Relaxed structures from a DFT study of cyclo[CH2CH2CH2CH2CH2] adsorbed on Al/Ni-terminated NiAl(110)

They can include metastable forms and reference structures, such as a clean host or a free molecule. Learned potentials proposed many of the starting structures, and made any amorphous part.

A slab (Al32C5H10Ni32), relaxed in rev-vdW-DF2 with the first 32 atoms held:
79
Lattice="9.9787 0 0 -3.3262 9.408 0 0 0 25" pbc="T T F"
Ni 0 0 6
Al 2.495 0 6
Ni 4.989 0 6
Al 7.484 0 6
Al -0.832 2.352 6
Ni 1.663 2.352 6
Al 4.158 2.352 6
Ni 6.652 2.352 6
Ni -1.663 4.704 6
Al 0.832 4.704 6
Ni 3.326 4.704 6
Al 5.821 4.704 6
Al -2.495 7.056 6
Ni 0 7.056 6
Al 2.495 7.056 6
Ni 4.989 7.056 6
Al 0.832 1.176 8.037
Ni 3.326 1.176 8.037
Al 5.821 1.176 8.037
Ni 8.316 1.176 8.037
Ni 0 3.528 8.037
Al 2.495 3.528 8.037
Ni 4.989 3.528 8.037
Al 7.484 3.528 8.037
Al -0.832 5.88 8.037
Ni 1.663 5.88 8.037
Al 4.158 5.88 8.037
Ni 6.653 5.88 8.037
Ni -1.663 8.232 8.037
Al 0.832 8.232 8.037
Ni 3.326 8.232 8.037
Al 5.821 8.232 8.037
Ni 4.991 0 10.027
Ni 1.665 2.352 10.026
Ni 6.653 2.35 10.028
Ni -1.663 4.702 10.028
Ni 3.328 4.704 10.029
Ni 0.003 7.057 10.027
Ni 4.99 7.055 10.027
Ni -3.325 9.407 10.03
Al 7.485 -0.001 10.059
Al -0.831 2.351 10.058
Al 4.159 2.352 10.058
Al 0.833 4.704 10.059
Al 5.822 4.704 10.061
Al -2.494 7.056 10.063
Al 2.496 7.056 10.058
Al -0.832 9.407 10.062
Ni 3.329 1.178 11.981
Ni 8.318 1.174 11.984
Ni 0 3.527 11.982
Ni 4.99 3.527 11.983
Ni 1.667 5.882 11.982
Ni 6.655 5.877 11.989
Ni -1.662 8.232 11.994
Ni 3.327 8.23 11.984
Al -0.824 5.876 12.142
Al 0.832 1.182 12.153
Al 5.822 1.175 12.163
Al 2.495 3.528 12.163
Al 7.485 3.522 12.157
Al 4.159 5.879 12.162
Al 0.838 8.233 12.155
Al 5.816 8.231 12.154
H -1.664 8.337 14.461
H 6.938 5.878 14.652
H -0.78 5.408 14.884
H 0.375 7.42 15.452
H 6.12 7.965 15.515
C -1.668 8.255 15.569
C 7.267 6.083 15.689
C -1.178 5.876 15.804
C -0.567 7.283 16.009
C 7.018 7.566 16.015
H -1.542 9.274 15.966
H 6.696 5.403 16.338
H -0.911 5.195 16.625
H -0.335 7.446 17.075
H 6.875 7.707 17.1

A slab (Al32C5H10Ni32), relaxed in rev-vdW-DF2 with the first 32 atoms held:
79
Lattice="9.9787 0 0 -3.3262 9.408 0 0 0 25" pbc="T T F"
Ni 0 0 6
Al 2.495 0 6
Ni 4.989 0 6
Al 7.484 0 6
Al -0.832 2.352 6
Ni 1.663 2.352 6
Al 4.158 2.352 6
Ni 6.652 2.352 6
Ni -1.663 4.704 6
Al 0.832 4.704 6
Ni 3.326 4.704 6
Al 5.821 4.704 6
Al -2.495 7.056 6
Ni 0 7.056 6
Al 2.495 7.056 6
Ni 4.989 7.056 6
Al 0.832 1.176 8.037
Ni 3.326 1.176 8.037
Al 5.821 1.176 8.037
Ni 8.316 1.176 8.037
Ni 0 3.528 8.037
Al 2.495 3.528 8.037
Ni 4.989 3.528 8.037
Al 7.484 3.528 8.037
Al -0.832 5.88 8.037
Ni 1.663 5.88 8.037
Al 4.158 5.88 8.037
Ni 6.653 5.88 8.037
Ni -1.663 8.232 8.037
Al 0.832 8.232 8.037
Ni 3.326 8.232 8.037
Al 5.821 8.232 8.037
Ni 0 0.001 10.028
Ni 4.989 0 10.03
Ni 1.664 2.353 10.028
Ni 6.653 2.354 10.027
Ni -1.663 4.703 10.029
Ni 3.326 4.704 10.028
Ni -0.001 7.054 10.026
Ni 4.988 7.054 10.026
Al 2.494 0 10.058
Al 7.483 0 10.062
Al -0.832 2.352 10.061
Al 4.158 2.353 10.059
Al 0.831 4.704 10.059
Al 5.82 4.704 10.058
Al -2.495 7.055 10.059
Al 2.495 7.057 10.062
Ni 3.326 1.176 11.984
Ni 8.317 1.176 11.989
Ni 0 3.529 11.983
Ni 4.989 3.531 11.984
Ni 1.66 5.879 11.981
Ni 6.65 5.878 11.983
Ni -1.665 8.233 11.982
Ni 3.322 8.235 11.992
Al 5.823 8.227 12.145
Al 0.835 1.178 12.157
Al 5.817 1.184 12.151
Al 2.494 3.529 12.163
Al 7.484 3.53 12.162
Al -0.833 5.881 12.163
Al 4.157 5.878 12.159
Al 0.823 8.231 12.152
H 3.121 8.307 14.476
H 8.395 0.942 14.641
H 6.176 8.326 14.901
H 6.157 1.125 15.498
H 4.59 6.643 15.496
C 3.196 8.353 15.584
C 8.294 0.58 15.683
C 5.613 8.584 15.817
C 6.801 0.389 16.009
C 4.446 7.591 16.038
H 2.257 7.941 15.986
H 8.776 1.334 16.323
H 6.343 8.54 16.638
H 6.624 0.5 17.092
H 4.357 7.338 17.108

A slab (Al32C5H10Ni32), relaxed in rev-vdW-DF2 with the first 32 atoms held:
79
Lattice="9.9787 0 0 -3.3262 9.408 0 0 0 25" pbc="T T F"
Ni 0 0 6
Al 2.495 0 6
Ni 4.989 0 6
Al 7.484 0 6
Al -0.832 2.352 6
Ni 1.663 2.352 6
Al 4.158 2.352 6
Ni 6.652 2.352 6
Ni -1.663 4.704 6
Al 0.832 4.704 6
Ni 3.326 4.704 6
Al 5.821 4.704 6
Al -2.495 7.056 6
Ni 0 7.056 6
Al 2.495 7.056 6
Ni 4.989 7.056 6
Al 0.832 1.176 8.037
Ni 3.326 1.176 8.037
Al 5.821 1.176 8.037
Ni 8.316 1.176 8.037
Ni 0 3.528 8.037
Al 2.495 3.528 8.037
Ni 4.989 3.528 8.037
Al 7.484 3.528 8.037
Al -0.832 5.88 8.037
Ni 1.663 5.88 8.037
Al 4.158 5.88 8.037
Ni 6.653 5.88 8.037
Ni -1.663 8.232 8.037
Al 0.832 8.232 8.037
Ni 3.326 8.232 8.037
Al 5.821 8.232 8.037
Ni 0.001 0.001 10.028
Ni 4.99 0 10.03
Ni 1.664 2.352 10.028
Ni 6.653 2.353 10.027
Ni -1.663 4.703 10.029
Ni 3.326 4.703 10.028
Ni -0.001 7.054 10.026
Ni 4.989 7.054 10.027
Al 2.495 0 10.058
Al 7.484 0 10.063
Al -0.832 2.351 10.061
Al 4.158 2.352 10.06
Al 0.831 4.703 10.058
Al 5.821 4.703 10.058
Al -2.494 7.055 10.059
Al 2.495 7.057 10.062
Ni 3.327 1.175 11.984
Ni 8.318 1.175 11.989
Ni 0.001 3.528 11.983
Ni 4.99 3.529 11.984
Ni 1.661 5.878 11.981
Ni 6.651 5.877 11.983
Ni -1.664 8.233 11.982
Ni 3.324 8.233 11.993
Al 5.825 8.227 12.145
Al 0.836 1.177 12.158
Al 5.819 1.183 12.153
Al 2.495 3.528 12.163
Al 7.484 3.528 12.162
Al -0.832 5.88 12.163
Al 4.158 5.875 12.157
Al 0.824 8.23 12.152
H 3.143 8.232 14.471
H 8.413 0.89 14.668
H 6.173 8.26 14.889
H 6.166 1.045 15.497
H 4.606 6.565 15.505
C 3.209 8.275 15.58
C 8.302 0.508 15.701
C 5.623 8.511 15.816
C 6.807 0.31 16.012
C 4.459 7.517 16.041
H 2.269 7.859 15.973
H 8.777 1.25 16.36
H 6.365 8.458 16.625
H 6.619 0.417 17.093
H 4.368 7.271 17.112

A slab (Al32C5H10Ni32), relaxed in rev-vdW-DF2 with the first 32 atoms held:
79
Lattice="9.9787 0 0 -3.3262 9.408 0 0 0 25" pbc="T T F"
Ni 0 0 6
Al 2.495 0 6
Ni 4.989 0 6
Al 7.484 0 6
Al -0.832 2.352 6
Ni 1.663 2.352 6
Al 4.158 2.352 6
Ni 6.652 2.352 6
Ni -1.663 4.704 6
Al 0.832 4.704 6
Ni 3.326 4.704 6
Al 5.821 4.704 6
Al -2.495 7.056 6
Ni 0 7.056 6
Al 2.495 7.056 6
Ni 4.989 7.056 6
Al 0.832 1.176 8.037
Ni 3.326 1.176 8.037
Al 5.821 1.176 8.037
Ni 8.316 1.176 8.037
Ni 0 3.528 8.037
Al 2.495 3.528 8.037
Ni 4.989 3.528 8.037
Al 7.484 3.528 8.037
Al -0.832 5.88 8.037
Ni 1.663 5.88 8.037
Al 4.158 5.88 8.037
Ni 6.653 5.88 8.037
Ni -1.663 8.232 8.037
Al 0.832 8.232 8.037
Ni 3.326 8.232 8.037
Al 5.821 8.232 8.037
Ni 0 0 10.029
Ni 4.989 -0.001 10.028
Ni 1.664 2.353 10.027
Ni 6.654 2.354 10.027
Ni -1.663 4.705 10.028
Ni 3.326 4.704 10.029
Ni -0.001 7.055 10.028
Ni 4.989 7.055 10.027
Al 2.495 0 10.059
Al 7.485 0 10.063
Al -0.832 2.351 10.062
Al 4.158 2.353 10.059
Al 0.832 4.705 10.059
Al 5.821 4.705 10.059
Al -2.495 7.056 10.059
Al 2.495 7.057 10.061
Ni 3.327 1.175 11.983
Ni 8.317 1.175 11.994
Ni 0.002 3.529 11.981
Ni 4.991 3.53 11.984
Ni 1.663 5.879 11.983
Ni 6.652 5.879 11.984
Ni -1.663 8.232 11.984
Ni 3.326 8.232 11.991
Al 5.816 1.18 12.143
Al 0.838 1.177 12.155
Al 2.496 3.527 12.163
Al 7.484 3.532 12.157
Al -0.831 5.88 12.163
Al 4.159 5.878 12.161
Al 0.829 8.23 12.157
Al 5.826 8.226 12.152
H 8.421 1.176 14.483
H 3.37 8.444 14.614
H 5.255 0.835 15.003
H 6.732 2.673 15.371
C 8.318 1.153 15.589
H 5.59 8.432 15.573
C 3.406 8.757 15.677
C 5.93 0.661 15.861
H 9.196 1.673 16.003
C 6.982 1.795 15.99
C 4.856 9.106 16.045
H 2.999 7.919 16.263
H 5.284 0.618 16.75
H 7.035 2.148 17.033
H 5.005 9.038 17.137

A slab (Al32C5H10Ni32), relaxed in rev-vdW-DF2 with the first 32 atoms held:
79
Lattice="9.9787 0 0 -3.3262 9.408 0 0 0 25" pbc="T T F"
Ni 0 0 6
Al 2.495 0 6
Ni 4.989 0 6
Al 7.484 0 6
Al -0.832 2.352 6
Ni 1.663 2.352 6
Al 4.158 2.352 6
Ni 6.652 2.352 6
Ni -1.663 4.704 6
Al 0.832 4.704 6
Ni 3.326 4.704 6
Al 5.821 4.704 6
Al -2.495 7.056 6
Ni 0 7.056 6
Al 2.495 7.056 6
Ni 4.989 7.056 6
Al 0.832 1.176 8.037
Ni 3.326 1.176 8.037
Al 5.821 1.176 8.037
Ni 8.316 1.176 8.037
Ni 0 3.528 8.037
Al 2.495 3.528 8.037
Ni 4.989 3.528 8.037
Al 7.484 3.528 8.037
Al -0.832 5.88 8.037
Ni 1.663 5.88 8.037
Al 4.158 5.88 8.037
Ni 6.653 5.88 8.037
Ni -1.663 8.232 8.037
Al 0.832 8.232 8.037
Ni 3.326 8.232 8.037
Al 5.821 8.232 8.037
Ni 0 -0.001 10.028
Ni 4.989 -0.001 10.029
Ni 1.662 2.35 10.027
Ni 6.654 2.353 10.027
Ni -1.663 4.704 10.029
Ni 3.327 4.705 10.028
Ni -0.001 7.055 10.027
Ni 4.99 7.057 10.028
Al 2.496 0.001 10.062
Al 7.485 0 10.059
Al -0.831 2.352 10.059
Al 4.158 2.351 10.063
Al 0.831 4.704 10.059
Al 5.821 4.703 10.061
Al -2.495 7.056 10.059
Al 2.495 7.056 10.058
Ni 3.328 1.175 11.994
Ni 8.318 1.177 11.984
Ni 0 3.526 11.984
Ni 4.991 3.528 11.991
Ni 1.665 5.879 11.983
Ni 6.654 5.88 11.983
Ni -1.663 8.23 11.982
Ni 3.327 8.231 11.984
Al 5.829 1.173 12.15
Al 2.49 3.531 12.144
Al 0.829 1.175 12.158
Al 7.488 3.528 12.159
Al -0.83 5.879 12.163
Al 4.159 5.884 12.156
Al 0.833 8.225 12.155
Al 5.822 8.232 12.162
H 3.402 1.107 14.483
H 4.872 3.475 14.573
H 2.681 4.136 14.983
H 5.654 1.371 15.45
H 1.463 2.154 15.52
C 3.453 1.201 15.59
C 4.611 3.312 15.638
C 3.105 3.608 15.856
H 3.29 0.194 16.004
C 4.797 1.824 15.977
C 2.42 2.233 16.061
H 5.268 3.972 16.224
H 2.939 4.27 16.718
H 4.974 1.692 17.058
H 2.198 2.074 17.128
